Relaxed structures from a DFT study of an O vacancy near the interface of amorphous Al2O3 on amorphous InGaZnO4

They can include metastable forms and reference structures, such as a clean host or a free molecule. Learned potentials proposed many of the starting structures, and made any amorphous part.

A periodic cell (Al52Ga20In20O157Zn20, charge +1, net moment 1 μB), relaxed in r2SCAN:
269
Lattice="11 0 0 0 11 0 0 0 25.6374" pbc="T T T"
O 7.581 9.517 0.205
O 0.356 9.935 0.211
Ga 8.363 3.929 0.361
In 2.616 3.908 0.504
Zn 6.873 0.257 0.638
Zn 3.579 0.513 0.689
O 5.753 7.205 0.712
In 9.46 9.224 0.938
Ga 5.681 5.296 1.105
In 3.625 7.53 1.061
O 1.41 7.731 1.124
O 5.794 3.212 1.166
In 0.095 6.112 1.198
O 3.831 5.405 1.295
O 9.061 5.536 1.295
O 9.078 2.819 1.63
O 3.364 9.769 1.57
O 0.344 0.945 1.743
O 3.068 2.16 1.655
Zn 10.996 2.861 1.653
Zn 1.495 9.636 1.851
O 0.997 4.401 2.177
O 5.754 0.268 2.284
Ga 5.802 2.086 2.563
O 8.863 10.478 2.554
O 6.37 5.477 2.893
Zn 8.398 5.621 3.124
O 4.309 7.672 3.093
Ga 10.421 0.249 3.169
Ga 2.863 1.989 3.455
O 0.466 9.691 3.522
In 4.332 9.855 3.454
Zn 8.872 2.753 3.56
O 0.937 6.66 3.577
O 7.175 1.973 3.793
O 4.613 2.648 3.902
Zn 4.971 4.658 4.035
Ga 1.317 4.813 3.98
Ga 10.707 7.983 3.999
O 2.935 0.302 4.122
Zn 2.824 7.097 4.206
In 7.46 10.879 4.245
In 6.071 7.288 4.278
O 1.642 2.954 4.391
O 9.397 4.398 4.355
O 6.093 9.353 4.415
O 3.168 5.189 4.548
O 10.1 1.397 4.551
O 8.033 6.814 4.851
O 2.979 8.761 5.127
Zn 1.67 10.153 5.067
Ga 5.695 2.36 5.538
O 6.198 4.156 5.539
O 8.821 10.061 5.64
Zn 0.069 2.9 5.663
O 10.711 8.082 5.792
O 0.826 4.88 5.874
O 6.612 0.864 5.997
In 8.283 4.921 6.013
O 5.134 6.776 6.112
In 2.753 4.002 6.371
O 4.098 2.281 6.57
In 8.744 8.219 6.701
In 9.823 0.487 6.758
Zn 0.301 6.485 6.771
O 0.894 10.703 6.752
In 3.932 8.239 6.931
Zn 2.713 0.883 7.114
O 9.675 2.6 7.072
O 1.45 2.504 7.18
O 4.162 10.343 7.316
Zn 5.639 5.358 7.404
O 9.39 6.238 7.374
O 1.797 7.596 7.6
In 6.386 10.792 7.741
O 7.4 4.413 7.836
O 7.009 8.753 7.783
Ga 0.853 9.205 7.875
O 3.969 4.479 7.998
O 8.425 0.373 8.372
Ga 4.362 2.692 8.538
O 10.138 8.877 8.475
O 6.025 1.865 8.632
In 8.043 2.538 8.561
In 0.227 3.051 8.808
O 3.303 1.136 9.091
Zn 8.499 5.518 9.053
O 4.201 8.271 9.052
Ga 3.861 10.163 9.22
O 5.919 6.075 9.293
O 1.947 9.71 9.343
O 10.921 1.045 9.37
Zn 2.253 7.537 9.575
O 9.438 3.833 9.659
In 6.304 8.123 9.665
O 5.663 10.376 9.849
Zn 1.617 0.5 10.033
O 1.664 3.906 10.018
Ga 9.98 7.92 10.085
O 8.303 7.083 10.22
In 9.362 0.179 10.406
O 4.505 3.394 10.376
Ga 4.691 5.26 10.371
O 0.466 6.913 10.374
Zn 5.995 1.319 10.552
O 7.926 1.7 10.654
O 3.188 6.37 10.784
Ga 2.846 3.005 11.195
O 9.751 9.352 11.278
O 2.135 1.384 11.63
In 1.186 5.33 11.618
In 9.143 3.012 11.725
O 3.4 9.341 11.795
O 5.417 5.905 12.039
Zn 7.497 6.358 11.986
Ga 4.22 7.49 11.978
O 5.909 8.45 11.978
O 5.178 1.212 12.261
O 10.971 3.641 12.294
Zn 5.017 10.309 12.36
O 10.072 0.994 12.453
O 8.117 4.642 12.452
O 2.805 4.197 12.57
Ga 0.87 1.246 12.933
Ga 9.805 8.938 13.089
O 8.306 7.781 13.241
Ga 2.284 9.118 13.28
Zn 4.34 4.861 13.445
O 0.543 8.277 13.398
O 3.239 7.36 13.5
O 0.539 5.619 13.634
Ga 5.952 2.015 13.681
O 7.819 2.196 13.73
Ga 6.69 8.456 13.796
O 1.498 10.754 13.834
O 5.879 3.818 14.014
Al 0.046 3.993 14.095
Al 7.728 4.093 14.081
O 6.261 10.213 14.065
O 0.775 2.368 14.35
Al 0.637 6.994 14.639
O 9.517 9.997 14.56
In 9.326 1.112 14.777
O 9.404 3.808 14.865
O 7.448 5.611 15.054
O 3.095 9.258 15.077
O 5.722 7.63 15.232
O 4.119 5.709 15.331
Al 3.628 7.53 15.314
O 5.339 1.466 15.379
O 10.201 7.278 15.605
Al 1.917 10.469 15.576
O 1.965 6.783 15.732
Al 6.196 10.946 15.676
O 3.057 3.393 15.776
Al 5.811 5.734 15.843
O 0.672 4.257 15.994
Al 8.641 6.524 16.047
Al 9.824 9.023 16.046
Al 1.384 2.51 16.067
Al 2.449 5.051 16.056
O 7.843 0.335 16.217
O 2.24 1 16.289
O 8.176 8.288 16.335
Al 4.594 2.782 16.393
O 0.467 9.704 16.351
O 10.505 1.885 16.525
Al 9.781 3.584 16.684
O 5.729 4.136 16.777
O 5.531 9.772 16.799
Al 6.514 8.247 16.942
O 8.928 5.176 17.196
O 8.056 2.841 17.252
O 3.95 7.684 17.278
O 6.649 6.42 17.38
Al 7.264 4.362 17.63
O 2.739 10.196 17.725
Al 7.9 1.176 17.775
O 2.507 5.214 17.831
Al 4.186 9.328 17.847
O 4.296 1.967 17.919
O 1.538 2.602 18.038
Al 2.639 1.074 18.133
Al 0.995 9.616 18.061
Al 2.722 6.885 18.313
O 10.324 3.547 18.498
O 1.375 7.975 18.541
O 10.189 9.127 18.543
O 6.483 0.559 18.639
Al 10.878 1.808 18.626
Al 1.161 4.316 18.658
O 6.749 8.528 18.72
O 0.864 0.229 18.827
O 9.311 0.845 18.776
O 0.135 5.773 18.902
Al 9.463 5.083 19.206
Al 7.213 6.818 19.159
O 7.474 4.778 19.339
O 8.953 6.87 19.321
Al 10.705 7.473 19.26
Al 5.128 1.555 19.466
O 4.556 9.368 19.636
Al 9.485 10.324 19.654
Al 6.385 10.003 19.789
O 3.335 0.937 19.887
O 3.461 6.75 19.923
O 0.451 1.94 20.439
O 1.889 4.25 20.352
O 5.963 6.418 20.369
O 6.02 2.829 20.466
O 7.998 10.189 20.512
Al 0.981 0.224 20.71
Al 4.844 7.788 20.73
Al 6.178 4.654 20.805
O 5.571 0.386 20.872
O 9.768 4.758 20.941
O 2.085 9.784 20.86
Al 3.766 10.522 20.923
O 0.116 7.518 20.993
Al 2.959 5.492 21.05
O 10.453 10.392 21.085
Al 1.298 3.01 21.485
O 6.193 8.805 21.476
O 4.395 4.606 21.641
Al 6.624 1.68 21.834
Al 0.051 5.827 21.79
Al 1.678 8.19 21.765
O 3.615 8.197 22.015
O 1.815 6.277 22.148
Al 7.598 9.631 22.137
O 8.302 2.372 22.31
O 7.219 4.874 22.332
Al 8.914 4.213 22.403
O 1.005 0.502 22.54
O 2.702 2.492 22.518
O 0.376 3.947 22.639
O 3.868 10.934 22.739
Al 4.167 3.401 22.92
Al 10.622 10.27 22.869
O 6.979 0.11 22.998
O 9.074 9.114 23.007
O 5.638 2.435 23.132
O 9.818 5.976 23.104
Al 2.488 0.876 23.302
O 0.772 8.869 23.273
Al 4.166 7.88 23.634
Al 6.628 5.776 23.743
O 5.055 6.415 23.685
Al 5.347 10.801 23.711
Al 9.305 7.498 23.768
Al 8.722 1.766 23.942
O 10.015 0.554 24.231
O 7.611 7.198 24.204
O 9.328 3.603 24.297
Al 0.133 3.943 24.344
O 5.364 9.109 24.259
O 4.099 3.495 24.691
O 2.846 8.036 24.76
O 2.183 0.565 24.966
Al 5.718 2.599 25.028
Al 1.083 8.405 24.997
O 5.174 0.795 25.186
O 7.492 1.939 25.21
O 6.801 4.7 25.196
O 1.043 5.154 25.213
Al 6.573 8.227 25.219
O 10.277 7.695 25.264
O 0.618 2.592 25.366
Al 0.481 0.766 25.498

A periodic cell (Al52Ga20In20O157Zn20, charge +1, net moment 1 μB), relaxed in r2SCAN:
269
Lattice="11 0 0 0 11 0 0 0 25.6374" pbc="T T T"
O 7.585 9.504 0.224
O 0.299 9.893 0.238
Ga 8.349 3.787 0.293
In 2.628 3.905 0.527
Zn 3.523 0.491 0.696
Zn 6.915 0.233 0.752
O 5.786 7.212 0.779
Ga 5.69 5.273 1.092
O 9.069 5.409 1.093
In 0.066 6.086 1.059
In 3.612 7.535 1.085
O 1.415 7.676 1.129
In 9.398 9.053 1.093
O 5.793 3.202 1.181
O 3.848 5.406 1.301
O 9.091 2.761 1.641
O 3.246 9.796 1.642
O 3.064 2.152 1.684
Zn 0.014 2.85 1.671
O 0.342 0.919 1.786
Zn 1.367 9.539 1.915
O 0.961 4.453 2.183
O 5.719 0.257 2.397
Ga 5.715 2.108 2.594
O 8.713 10.611 2.562
O 6.4 5.485 2.899
Zn 8.483 5.578 2.917
O 4.297 7.715 3.103
Ga 10.335 0.247 3.161
Ga 2.816 2.008 3.489
Zn 8.819 2.76 3.534
In 4.228 9.894 3.503
O 0.275 9.623 3.572
O 0.8 6.754 3.686
O 8.576 7.432 3.658
O 7.101 2.039 3.816
O 4.552 2.727 3.924
In 6.319 7.421 3.878
Ga 1.261 4.915 3.981
Ga 10.369 7.932 4.081
O 2.838 0.341 4.235
Zn 4.978 4.812 4.152
O 9.261 4.46 4.327
Zn 2.758 7.189 4.267
In 7.371 10.922 4.26
O 1.631 3.043 4.389
O 10.081 1.425 4.564
O 3.129 5.293 4.615
O 5.975 9.371 4.593
Zn 1.568 10.039 5.07
O 3.047 8.801 5.228
Ga 5.644 2.391 5.518
Zn 0.086 2.898 5.639
O 6.22 4.154 5.582
O 8.719 10.106 5.689
O 5.599 6.784 5.839
O 0.718 4.884 5.871
O 10.574 8.136 5.875
O 6.631 0.958 6.026
In 8.341 4.532 6.148
In 2.686 4.078 6.394
O 4.053 2.353 6.567
In 4.692 8.494 6.603
In 9.791 0.566 6.689
Zn 0.118 6.466 6.753
O 0.837 10.712 6.755
In 8.74 8.374 6.927
Zn 2.672 0.924 7.027
O 9.539 2.729 6.985
O 1.376 2.552 7.19
O 4.294 10.49 7.211
Zn 5.665 5.389 7.311
O 9.12 6.252 7.251
O 1.507 7.488 7.648
O 6.85 8.822 7.73
In 6.407 10.937 7.794
O 7.309 4.328 7.94
Ga 0.812 9.177 7.869
O 3.988 4.552 7.97
O 8.464 0.407 8.38
Ga 4.341 2.727 8.515
O 10.081 8.945 8.589
O 6.004 1.887 8.701
In 8.047 2.527 8.677
O 4.219 8.265 8.732
In 0.224 3.124 8.861
O 3.274 1.168 8.996
Ga 3.829 10.134 9.038
Zn 8.328 5.571 9.059
O 5.959 6.125 9.243
Zn 2.361 7.377 9.336
O 1.969 9.745 9.264
O 10.914 1.127 9.418
O 9.42 3.879 9.678
In 6.218 8.177 9.687
O 5.577 10.361 9.842
Zn 1.647 0.527 9.981
O 1.675 3.993 10.015
O 8.277 7.142 10.224
Ga 9.993 7.922 10.179
Ga 4.728 5.283 10.32
In 9.41 0.173 10.449
O 4.486 3.425 10.351
O 0.468 6.918 10.424
Zn 5.949 1.317 10.589
O 7.921 1.66 10.705
O 3.257 6.428 10.702
Ga 2.829 3.063 11.191
O 9.762 9.362 11.358
O 2.127 1.429 11.595
In 1.157 5.377 11.655
In 9.144 3.008 11.756
O 3.381 9.316 11.813
O 5.434 5.908 12.006
Zn 7.499 6.371 11.993
Ga 4.209 7.494 11.979
O 5.896 8.462 11.975
O 5.144 1.219 12.287
O 10.976 3.651 12.297
Zn 4.961 10.314 12.377
O 10.079 1.005 12.494
O 8.116 4.647 12.456
O 2.799 4.265 12.557
Ga 0.892 1.254 12.929
Ga 9.798 8.938 13.169
O 8.294 7.78 13.264
Ga 2.263 9.081 13.28
Zn 4.349 4.892 13.435
O 3.234 7.31 13.498
O 0.531 8.261 13.452
Ga 5.941 2.022 13.696
O 7.808 2.194 13.736
O 0.508 5.622 13.676
Ga 6.677 8.459 13.805
O 1.51 10.749 13.81
O 5.874 3.83 14.012
Al 0.051 3.984 14.108
Al 7.729 4.093 14.087
O 6.239 10.212 14.066
O 0.828 2.383 14.341
O 9.518 9.982 14.644
Al 0.618 6.986 14.699
In 9.31 1.094 14.791
O 9.406 3.785 14.865
O 7.453 5.602 15.065
O 3.097 9.237 15.06
O 5.71 7.617 15.231
O 4.12 5.693 15.343
Al 3.631 7.513 15.316
O 5.328 1.461 15.385
Al 1.926 10.461 15.55
O 10.2 7.27 15.686
Al 6.179 10.936 15.681
O 3.059 3.381 15.787
Al 5.813 5.712 15.847
O 1.973 6.77 15.755
O 0.672 4.242 16.013
Al 1.393 2.493 16.069
Al 2.454 5.037 16.068
Al 8.626 6.52 16.081
O 7.819 0.331 16.223
Al 9.829 9.016 16.167
O 2.251 0.98 16.286
O 8.156 8.279 16.349
O 0.509 9.681 16.341
Al 4.59 2.769 16.406
O 10.51 1.865 16.507
Al 9.786 3.565 16.686
O 5.731 4.116 16.781
O 5.525 9.759 16.804
Al 6.499 8.23 16.948
O 8.921 5.15 17.205
O 8.057 2.819 17.26
O 3.954 7.671 17.292
O 6.647 6.403 17.381
Al 7.262 4.336 17.639
O 2.762 10.186 17.742
Al 7.887 1.158 17.785
O 2.515 5.196 17.841
O 4.295 1.951 17.927
Al 4.199 9.31 17.871
O 1.54 2.575 18.037
Al 1.03 9.6 18.043
Al 2.646 1.053 18.135
Al 2.724 6.867 18.322
O 10.159 9.103 18.449
O 10.326 3.519 18.494
O 1.371 7.961 18.547
Al 10.88 1.783 18.626
O 6.476 0.541 18.655
Al 1.164 4.293 18.656
O 6.735 8.507 18.728
O 0.861 0.198 18.819
O 9.312 0.815 18.761
O 0.133 5.749 18.888
Al 9.462 5.058 19.201
Al 7.206 6.795 19.165
Al 10.703 7.447 19.244
O 7.463 4.761 19.345
O 8.95 6.851 19.311
Al 5.118 1.535 19.477
Al 9.484 10.289 19.629
O 4.559 9.352 19.657
Al 6.385 9.98 19.805
O 3.336 0.917 19.898
O 3.455 6.733 19.935
O 1.894 4.224 20.349
O 0.453 1.91 20.427
O 5.957 6.401 20.378
O 5.991 2.818 20.472
O 8.005 10.164 20.51
Al 0.987 0.193 20.7
Al 4.842 7.772 20.746
Al 6.165 4.637 20.815
O 5.572 0.369 20.889
O 9.765 4.72 20.927
O 2.099 9.76 20.86
Al 3.772 10.507 20.948
O 0.113 7.494 20.978
Al 2.952 5.472 21.062
O 10.466 10.339 21.053
Al 1.302 2.976 21.476
O 6.196 8.791 21.485
O 4.386 4.595 21.672
Al 6.605 1.666 21.831
Al 0.043 5.795 21.785
Al 1.675 8.169 21.765
O 3.618 8.174 22.032
O 1.802 6.26 22.148
Al 7.604 9.614 22.143
O 8.275 2.341 22.272
O 7.204 4.851 22.334
Al 8.905 4.191 22.398
O 1.002 0.482 22.516
O 2.699 2.459 22.522
O 0.386 3.92 22.622
O 3.879 10.919 22.771
Al 4.155 3.369 22.936
Al 10.62 10.24 22.853
O 7.002 0.101 23.022
O 9.079 9.073 22.985
O 5.62 2.387 23.149
O 9.783 5.935 23.072
Al 2.472 0.843 23.31
O 0.793 8.87 23.262
O 5.057 6.424 23.741
Al 4.166 7.888 23.657
Al 6.621 5.755 23.75
Al 9.303 7.46 23.756
Al 5.362 10.807 23.757
Al 8.688 1.689 23.89
O 10.004 0.514 24.186
O 9.329 3.536 24.236
O 7.612 7.171 24.222
Al 0.137 3.854 24.326
O 5.375 9.105 24.279
O 4.087 3.458 24.706
O 2.851 8.065 24.785
O 2.146 0.524 24.969
Al 5.713 2.587 25.047
Al 1.069 8.417 25
O 7.506 1.942 25.216
O 6.762 4.641 25.171
O 1.082 5.063 25.168
O 10.335 7.627 25.195
Al 6.581 8.213 25.233
O 5.192 0.774 25.257
O 0.57 2.525 25.387
Al 0.436 0.704 25.524

A periodic cell (Al52Ga20In20O157Zn20, charge +2), relaxed in r2SCAN:
269
Lattice="11 0 0 0 11 0 0 0 25.6374" pbc="T T T"
O 7.544 9.304 0.199
O 0.309 9.977 0.257
In 2.479 3.859 0.473
O 5.718 7.086 0.61
Zn 3.428 0.565 0.702
Zn 6.506 10.707 0.858
In 3.625 7.483 1.037
In 9.414 9.023 1.046
Ga 5.615 5.207 1.054
O 1.47 7.759 1.129
O 5.777 3.154 1.152
O 9.141 4.427 1.229
O 3.775 5.333 1.273
In 0.148 6.151 1.317
Zn 10.643 3.087 1.5
O 10.759 1.175 1.552
O 3.38 9.811 1.57
O 2.915 2.171 1.702
Zn 1.506 9.627 1.821
O 0.89 4.367 2.249
O 5.694 0.23 2.482
O 9.613 7.262 2.46
O 8.734 10.3 2.546
Ga 5.95 2.082 2.585
O 6.409 5.475 2.811
Zn 8.412 5.473 2.856
Ga 10.254 0.219 3.019
O 4.32 7.667 3.063
O 7.581 1.836 3.366
O 0.342 9.658 3.388
Ga 2.847 2.023 3.515
In 4.197 9.846 3.539
O 1.044 6.659 3.605
O 4.685 2.595 3.881
Ga 10.671 7.876 3.907
Zn 5.012 4.645 3.99
Ga 1.349 4.813 4.002
O 2.793 0.316 4.119
In 7.328 10.807 4.134
Zn 2.869 7.079 4.223
O 9.346 4.523 4.272
In 6.032 7.284 4.298
Zn 8.884 2.688 4.372
O 10.303 1.27 4.499
O 1.699 2.998 4.554
O 3.227 5.167 4.552
O 5.935 9.342 4.564
Zn 1.489 10.129 4.997
O 7.892 6.907 5.074
O 2.888 8.791 5.094
O 6.234 4.121 5.473
Ga 5.533 2.421 5.636
O 8.67 10.058 5.564
O 10.634 8.137 5.687
O 6.555 0.953 5.822
Zn 0.135 3.06 5.873
O 0.856 4.988 5.907
In 8.28 5.03 6.003
O 5.03 6.798 6.135
In 9.805 0.51 6.456
O 9.307 2.686 6.506
In 2.75 4.114 6.45
O 3.973 2.322 6.623
In 8.664 8.233 6.625
O 0.867 10.772 6.749
Zn 0.3 6.617 6.759
In 3.89 8.338 6.894
Zn 2.58 0.969 7.187
O 4.155 10.437 7.266
O 1.344 2.645 7.373
O 9.439 6.33 7.406
Zn 5.644 5.496 7.474
O 1.748 7.733 7.611
In 6.382 10.847 7.591
O 7.386 4.529 7.828
O 7.06 8.855 7.84
O 4.025 4.514 8.036
Ga 0.846 9.341 7.962
O 8.491 0.491 8.103
In 8.074 2.602 8.4
O 6.065 1.903 8.543
Ga 4.387 2.738 8.607
O 10.135 9.078 8.63
Zn 8.558 5.553 9.047
O 4.205 8.358 9.011
O 3.307 1.2 9.136
In 0.375 3.095 9.194
Ga 3.905 10.261 9.165
O 5.941 6.17 9.343
O 1.995 9.794 9.376
O 9.445 3.781 9.529
O 0.004 1.095 9.599
Zn 2.323 7.614 9.573
In 6.307 8.211 9.696
O 5.706 10.445 9.766
In 9.362 10.94 9.973
O 1.927 3.971 10.112
O 8.374 7.084 10.244
Ga 10.041 7.916 10.155
Zn 1.693 0.472 10.255
O 4.647 3.429 10.422
Ga 4.769 5.304 10.442
O 0.556 6.944 10.373
Zn 6.114 1.286 10.52
O 8.054 1.514 10.535
O 3.265 6.444 10.796
Ga 3.033 2.999 11.327
O 9.803 9.398 11.301
In 1.36 5.411 11.649
O 2.209 1.437 11.78
In 9.121 2.806 11.753
O 5.908 8.545 11.939
O 3.381 9.392 11.866
Zn 7.58 6.303 11.986
Ga 4.256 7.561 12.009
O 10.937 3.721 12.071
O 5.493 5.979 12.086
O 5.214 1.268 12.215
O 8.136 4.54 12.395
Zn 4.984 10.375 12.418
O 2.927 4.264 12.614
O 10.139 1.129 12.798
Ga 0.959 1.287 13.12
Ga 9.812 8.944 13.099
O 8.308 7.772 13.203
Ga 2.278 9.121 13.347
O 0.552 8.249 13.414
Zn 4.413 4.969 13.507
O 3.269 7.346 13.518
Ga 5.936 2.052 13.686
O 7.801 2.194 13.748
O 0.617 5.576 13.655
Al 10.973 3.98 13.841
Ga 6.702 8.46 13.771
O 1.492 10.747 13.945
O 5.9 3.847 14.03
Al 7.757 4.085 14.065
O 6.239 10.214 14.054
O 0.996 2.643 14.332
O 9.487 9.932 14.588
Al 0.649 6.96 14.659
In 9.29 1.054 14.81
O 9.476 3.865 14.817
O 7.467 5.596 15.044
O 3.107 9.24 15.109
O 5.748 7.636 15.221
Al 3.656 7.522 15.341
O 5.313 1.463 15.366
O 4.151 5.716 15.385
O 10.204 7.222 15.604
O 1.982 6.768 15.745
Al 1.934 10.43 15.689
Al 6.165 10.938 15.665
O 3.062 3.411 15.851
Al 5.846 5.699 15.867
Al 1.384 2.541 16.106
Al 2.483 5.062 16.124
Al 8.647 6.481 16.068
Al 9.827 8.964 16.05
O 7.809 0.28 16.228
O 2.218 1.008 16.304
O 10.525 1.879 16.414
Al 4.585 2.759 16.422
O 0.693 4.269 16.419
O 8.195 8.243 16.368
O 0.45 9.652 16.397
Al 9.848 3.581 16.674
O 5.746 4.095 16.797
O 5.525 9.77 16.804
Al 6.518 8.24 16.934
O 8.072 2.765 17.195
O 8.912 5.122 17.201
O 3.97 7.687 17.29
O 6.65 6.41 17.379
Al 7.296 4.264 17.625
O 2.701 10.155 17.689
Al 7.889 1.126 17.779
Al 4.183 9.331 17.85
O 4.265 1.895 17.916
O 2.601 5.231 17.885
O 1.515 2.528 18.117
Al 0.96 9.559 18.113
Al 2.6 1.029 18.152
Al 2.765 6.892 18.347
O 10.251 3.468 18.549
Al 1.135 4.316 18.489
O 1.375 7.923 18.581
O 10.178 9.059 18.592
O 6.475 0.523 18.684
Al 10.874 1.784 18.72
O 6.768 8.512 18.72
O 9.311 0.79 18.764
O 0.842 0.182 18.87
O 0.094 5.716 18.911
Al 7.209 6.794 19.133
O 7.46 4.668 19.339
Al 9.45 5.01 19.262
Al 10.687 7.405 19.289
O 8.931 6.793 19.368
Al 5.056 1.453 19.451
O 4.565 9.336 19.631
Al 9.469 10.278 19.664
Al 6.386 9.957 19.8
O 3.345 0.807 19.896
O 3.511 6.749 19.945
O 1.892 4.25 20.269
O 5.968 6.372 20.337
O 5.893 2.78 20.409
O 0.416 1.897 20.514
O 7.987 10.168 20.541
Al 6.103 4.602 20.71
Al 4.868 7.752 20.726
Al 0.943 0.18 20.752
O 2.01 9.725 20.844
O 5.566 0.304 20.941
O 9.731 4.701 21.038
Al 2.971 5.452 21.003
O 0.097 7.439 21.015
Al 3.711 10.367 20.995
O 10.415 10.347 21.107
Al 1.349 3.022 21.421
O 6.224 8.734 21.475
O 4.382 4.552 21.649
Al 6.483 1.664 21.714
Al 0.151 5.749 21.821
Al 1.643 8.15 21.759
O 3.652 8.363 21.963
O 1.93 6.33 22.111
Al 7.627 9.522 22.133
O 8.175 2.14 22.17
Al 8.729 3.882 22.219
O 7.137 4.719 22.224
O 2.717 2.388 22.416
O 0.986 0.397 22.578
O 0.635 4.053 22.608
O 3.83 10.904 22.827
Al 4.123 3.312 22.897
Al 10.613 10.183 22.874
O 9.08 9.004 23.004
O 7.074 0.005 23.139
O 5.565 2.263 23.133
Al 2.435 0.87 23.327
O 10.262 6.024 23.322
O 0.751 8.808 23.297
O 5.108 6.537 23.53
Al 6.587 5.711 23.583
Al 4.144 7.954 23.584
Al 8.368 1.221 23.733
Al 5.339 10.806 23.744
Al 9.416 7.432 23.798
O 9.241 3.789 23.94
O 9.894 0.43 24.137
O 7.693 7.015 24.142
Al 10.992 4.28 24.206
O 5.393 9.103 24.248
O 4.015 3.377 24.674
O 2.857 8.072 24.745
O 2.039 0.756 25.006
Al 5.647 2.542 25.043
O 6.585 4.61 25.019
Al 1.074 8.412 25.028
O 7.528 2.022 25.1
Al 6.565 8.049 25.081
O 5.201 0.718 25.296
O 0.313 2.752 25.25
O 1.042 5.224 25.298
O 10.283 7.659 25.346
Al 0.263 0.88 25.423
Ga 8.197 3.745 25.461
